Relaxed structures: P21/c HfO2(11-1) on Cmc21 Ag2GeS3(110)

2 cells of HfO2(11-1) on 2 of Ag2GeS3(110), with [101] along [1-10]; the film is strained by +2.1% and −1.5% in the plane and +0.0% along its normal. The learned potential PET-MAD placed the film on the substrate, for up to three pairs of terminations. DFT then relaxed up to 6 Å on each side of the interface, with the rest of the substrate held and the rest of the film rigid, and the same atoms of each slab alone.

The interface (32 Ag, 16 Ge, 48 Hf, 96 O and 48 S atoms), relaxed in r2SCAN+rVV10:
240
Lattice="0 6.8199 0 -12.8606 0 0 0 0 56" pbc="T T F"
S -11.814 5.343 6.937
S -5.384 5.343 6.937
S -8.953 2.997 7.057
S -2.523 2.997 7.057
Ge -9.889 4.814 7.665
Ge -3.459 4.814 7.665
Ag -6.608 3.343 7.868
Ag -0.178 3.343 7.868
S -8.861 6.16 9.003
S -2.431 6.16 9.003
Ag -9.642 1.787 9.188
Ag -3.212 1.787 9.188
Ag -12.759 5.963 9.246
Ag -6.329 5.963 9.246
S -12.158 1.652 9.486
S -5.728 1.652 9.486
Ag -9.649 4.986 11.092
Ag -3.219 4.986 11.092
Ge -12.684 2.712 11.313
Ge -6.253 2.712 11.313
S -8.598 2.639 11.414
S -2.168 2.639 11.414
S -12.145 4.818 11.406
S -5.715 4.818 11.406
S -11.8 1.642 13.131
S -5.37 1.642 13.131
Ge -9.464 1.574 13.245
Ge -3.034 1.574 13.245
S -8.93 6.287 13.171
S -2.5 6.287 13.171
Ag -6.439 6.16 13.471
Ag -0.008 6.16 13.471
S -8.93 2.637 15.065
S -2.5 2.637 15.065
Ag -6.439 2.433 15.319
Ag -0.008 2.433 15.319
Ag -9.654 5.096 15.252
Ag -3.224 5.096 15.252
S -12.146 4.892 15.506
S -5.715 4.892 15.506
Ag -9.654 1.369 17.1
Ag -3.224 1.369 17.1
Ge -12.679 5.955 17.326
Ge -6.249 5.955 17.326
S -12.146 1.242 17.399
S -5.715 1.242 17.399
S -8.585 5.887 17.44
S -2.155 5.887 17.44
S -11.8 4.874 19.136
S -5.37 4.874 19.136
S -8.93 2.7 19.177
S -2.5 2.7 19.177
Ge -9.464 4.806 19.25
Ge -3.034 4.806 19.25
Ag -6.439 2.572 19.476
Ag -0.008 2.572 19.476
S -8.93 5.869 21.07
S -2.5 5.869 21.07
Ag -9.654 1.508 21.257
Ag -3.224 1.508 21.257
Ag -6.439 5.666 21.324
Ag -0.008 5.666 21.324
S -12.146 1.305 21.511
S -5.715 1.305 21.511
Ag -9.654 4.602 23.105
Ag -3.224 4.602 23.105
Ge -12.679 2.368 23.331
Ge -6.249 2.368 23.331
S -8.585 2.3 23.445
S -2.155 2.3 23.445
S -12.146 4.475 23.405
S -5.715 4.475 23.405
S -11.771 1.119 25.032
S -5.387 1.313 25.099
S -8.681 5.922 25.092
Ge -9.417 1.149 25.214
Ge -3.067 1.19 25.228
S -2.571 5.869 25.24
Ag -0.057 5.636 25.624
Ag -6.095 5.447 25.771
Ag -9.968 4.72 26.769
S -8.994 2.257 27.044
S -2.591 2.167 27.115
Ag -6.518 2.544 27.102
Ag -0.15 1.732 27.17
Ag -3.572 4.579 27.152
S -12.242 4.153 27.533
S -5.939 0.038 27.933
Ag -9.529 0.27 28.468
Ag -3.509 0.31 28.576
S -5.252 3.624 28.942
S -11.981 0.556 29.123
Ge -12.839 5.356 29.242
S -8.745 4.872 29.295
Ge -6.609 5.303 29.266
S -2.176 5.232 29.515
O -12.078 4.965 30.826
O -5.601 1.427 30.905
O -6.403 5.496 31.11
O -12.855 2.085 31.446
O -9.698 0.083 31.508
Hf -5.388 3.229 31.633
O -3.271 3.248 31.557
Hf -11.868 0.178 31.774
O -7.481 3.251 31.869
Hf -8.418 5.232 31.974
O -1 6.651 32.037
O -3.415 0.343 32.061
Hf -1.907 1.781 32.12
O -9.9 3.788 32.075
Hf -2.568 5.239 32.185
Hf -8.95 1.897 32.335
Hf -5.438 0.176 32.4
Hf -11.915 3.63 32.437
O -7.569 0.378 32.82
O -1.162 3.87 32.865
O -4.565 5.039 32.926
O -10.969 1.69 33.029
O -5.256 2.114 33.344
O -11.636 5.6 33.306
O -8.079 5.01 33.984
O -1.656 1.649 34.062
O -8.745 2.167 34.367
O -2.353 5.588 34.385
O -12.113 3.416 34.593
O -5.68 6.778 34.616
Hf -7.815 0.153 34.92
Hf -1.42 3.619 34.945
O -3.424 3.365 35.11
O -9.836 6.797 35.108
Hf -10.767 1.891 35.188
Hf -4.325 5.284 35.154
Hf -4.951 2.001 35.332
Hf -11.371 5.437 35.307
O -12.291 0.544 35.402
O -5.86 3.935 35.409
Hf -1.442 0.3 35.6
Hf -7.852 3.725 35.586
O -3.574 0.514 35.939
O -10.005 3.919 35.925
O -6.949 1.728 36.101
O -0.503 5.158 36.104
O -1.262 2.268 36.486
O -7.692 5.678 36.486
O -10.376 1.73 37.168
O -3.946 5.139 37.168
O -4.704 2.269 37.544
O -11.134 5.679 37.544
O -1.624 0.069 37.721
O -8.055 3.479 37.721
Hf -3.779 0.274 38.063
Hf -10.209 3.684 38.063
O -5.789 0.049 38.223
O -12.219 3.459 38.223
Hf -6.681 1.977 38.319
Hf -0.25 5.387 38.319
Hf -0.895 2.107 38.473
Hf -7.325 5.517 38.473
O -8.216 0.625 38.57
O -1.786 4.035 38.57
Hf -10.227 0.399 38.728
Hf -3.797 3.808 38.728
O -12.38 0.602 39.068
O -5.95 4.012 39.068
O -2.868 1.813 39.248
O -9.298 5.223 39.248
O -10.061 2.354 39.624
O -3.631 5.764 39.624
O -6.315 1.816 40.306
O -12.745 5.226 40.306
O -0.643 2.355 40.682
O -7.073 5.765 40.682
O -10.424 0.155 40.86
O -3.993 3.565 40.86
Hf -12.578 0.36 41.201
Hf -6.148 3.77 41.201
O -1.727 0.136 41.362
O -8.158 3.546 41.362
Hf -2.619 2.063 41.457
Hf -9.05 5.473 41.457
Hf -9.694 2.193 41.612
Hf -3.264 5.603 41.612
O -4.155 0.711 41.709
O -10.585 4.121 41.709
Hf -6.166 0.485 41.867
Hf -12.596 3.895 41.867
O -8.319 0.688 42.207
O -1.889 4.098 42.207
O -11.667 1.899 42.387
O -5.237 5.309 42.387
O -6 2.44 42.763
O -12.43 5.85 42.763
O -2.253 1.902 43.445
O -8.684 5.312 43.445
O -9.442 2.441 43.82
O -3.012 5.851 43.82
O -6.377 0.248 43.994
O -12.807 3.659 43.994
Hf -8.519 0.454 44.329
Hf -2.088 3.864 44.329
O -10.513 0.226 44.525
O -4.083 3.636 44.525
Hf -11.439 2.159 44.599
Hf -5.008 5.569 44.599
O -0.109 0.789 44.821
Hf -5.605 2.272 44.771
O -6.54 4.199 44.821
Hf -12.035 5.682 44.771
Hf -2.134 0.58 45.005
Hf -8.565 3.99 45.005
O -4.269 0.759 45.357
O -10.7 4.169 45.357
O -7.621 1.992 45.557
O -1.191 5.401 45.557
O -1.853 2.553 45.929
O -8.283 5.963 45.929
O -11.145 1.993 46.592
O -4.715 5.403 46.592
O -5.42 2.512 46.92
O -11.851 5.922 46.92
O -2.36 0.344 47.104
O -8.79 3.754 47.104
Hf -7.362 2.316 47.621
Hf -0.932 5.726 47.621
Hf -4.464 0.522 47.659
Hf -10.895 3.933 47.659
Hf -1.619 2.367 47.889
Hf -8.049 5.777 47.889
O -6.496 0.407 48.011
O -8.864 0.943 48.033
O -0.065 3.817 48.011
O -2.433 4.353 48.033
Hf -10.938 0.783 48.167
Hf -4.508 4.193 48.167
O -0.265 0.728 48.533
O -6.695 4.138 48.533
O -3.534 2.171 48.618
O -9.964 5.581 48.618
O -10.767 2.532 49.061
O -4.337 5.942 49.061

The strained slab of P21/c HfO2(11-1) alone (48 Hf and 96 O atoms), relaxed in r2SCAN+rVV10:
144
Lattice="0 6.8199 0 -12.8606 0 0 0 0 32" pbc="T T F"
O -5.602 1.63 6.914
O -12.033 5.04 6.914
O -9.698 0.023 7.447
O -12.849 1.997 7.351
O -3.267 3.433 7.447
O -6.419 5.407 7.351
Hf -5.449 3.392 7.803
Hf -11.879 6.802 7.803
O -7.533 3.221 7.909
O -1.103 6.631 7.909
O -3.465 0.359 8.02
O -9.895 3.769 8.02
Hf -1.907 1.796 8.079
Hf -8.337 5.206 8.079
Hf -5.502 0.244 8.313
Hf -11.932 3.654 8.313
Hf -9.023 1.855 8.351
Hf -2.592 5.264 8.351
O -7.605 0.402 8.865
O -1.175 3.812 8.865
O -10.973 1.644 9.053
O -4.543 5.054 9.053
O -5.288 2.186 9.388
O -11.719 5.596 9.388
O -1.649 1.601 10.038
O -8.08 5.011 10.038
O -8.761 2.167 10.407
O -2.33 5.577 10.407
O -12.116 3.407 10.62
O -5.686 6.817 10.62
Hf -7.821 0.171 10.965
Hf -1.391 3.581 10.965
O -3.415 3.365 11.129
O -9.845 6.775 11.129
Hf -10.784 1.888 11.194
Hf -4.354 5.298 11.194
Hf -4.947 2.004 11.371
Hf -11.377 5.414 11.371
O -12.297 0.531 11.466
O -5.866 3.942 11.466
Hf -1.434 0.296 11.637
Hf -7.864 3.707 11.637
O -3.576 0.503 11.967
O -10.006 3.913 11.967
O -6.953 1.73 12.142
O -0.523 5.14 12.142
O -1.27 2.259 12.521
O -7.7 5.668 12.521
O -10.384 1.72 13.203
O -3.954 5.13 13.203
O -4.712 2.26 13.579
O -11.142 5.67 13.579
O -1.632 0.06 13.757
O -8.063 3.47 13.757
Hf -3.787 0.265 14.098
Hf -10.217 3.675 14.098
O -5.797 0.04 14.258
O -12.227 3.45 14.258
Hf -6.689 1.968 14.354
Hf -0.258 5.378 14.354
Hf -0.903 2.098 14.508
Hf -7.333 5.508 14.508
O -8.224 0.616 14.606
O -1.794 4.026 14.606
Hf -10.235 0.389 14.764
Hf -3.805 3.799 14.764
O -12.388 0.593 15.104
O -5.958 4.003 15.104
O -2.876 1.804 15.284
O -9.306 5.214 15.284
O -10.069 2.345 15.659
O -3.639 5.755 15.659
O -6.323 1.806 16.342
O -12.753 5.216 16.342
O -0.651 2.346 16.717
O -7.081 5.756 16.717
O -10.432 0.146 16.895
O -4.001 3.556 16.895
Hf -12.586 0.351 17.236
Hf -6.156 3.761 17.236
O -1.735 0.126 17.397
O -8.166 3.536 17.397
Hf -2.627 2.054 17.492
Hf -9.058 5.464 17.492
Hf -9.702 2.184 17.647
Hf -3.272 5.594 17.647
O -4.163 0.702 17.744
O -10.593 4.112 17.744
Hf -6.174 0.475 17.902
Hf -12.604 3.885 17.902
O -8.327 0.679 18.242
O -1.897 4.089 18.242
O -11.675 1.89 18.422
O -5.245 5.3 18.422
O -6.008 2.431 18.798
O -12.438 5.841 18.798
O -2.261 1.893 19.48
O -8.692 5.303 19.48
O -9.45 2.432 19.855
O -3.02 5.842 19.855
O -6.385 0.239 20.029
O -12.815 3.649 20.029
Hf -8.527 0.445 20.364
Hf -2.096 3.855 20.364
O -10.521 0.217 20.56
Hf -11.447 2.15 20.634
O -4.091 3.627 20.56
Hf -5.016 5.56 20.634
Hf -5.613 2.263 20.806
Hf -12.043 5.673 20.806
O -0.117 0.779 20.856
O -6.548 4.189 20.856
Hf -2.142 0.571 21.04
Hf -8.573 3.98 21.04
O -4.277 0.75 21.392
O -10.708 4.16 21.392
O -7.629 1.982 21.592
O -1.199 5.392 21.592
O -1.861 2.544 21.964
O -8.291 5.954 21.964
O -11.153 1.984 22.627
O -4.723 5.394 22.627
O -5.428 2.503 22.955
O -11.859 5.913 22.955
O -2.368 0.335 23.139
O -8.798 3.745 23.139
Hf -4.472 0.513 23.695
Hf -7.37 2.307 23.656
Hf -10.903 3.923 23.695
Hf -0.94 5.717 23.656
Hf -1.627 2.358 23.924
Hf -8.057 5.768 23.924
O -6.504 0.398 24.046
O -0.073 3.808 24.046
O -8.872 0.934 24.068
O -2.442 4.344 24.068
Hf -10.946 0.774 24.202
Hf -4.516 4.184 24.202
O -0.273 0.719 24.568
O -6.703 4.129 24.568
O -3.542 2.162 24.653
O -9.972 5.572 24.653
O -10.775 2.523 25.096
O -4.345 5.933 25.096
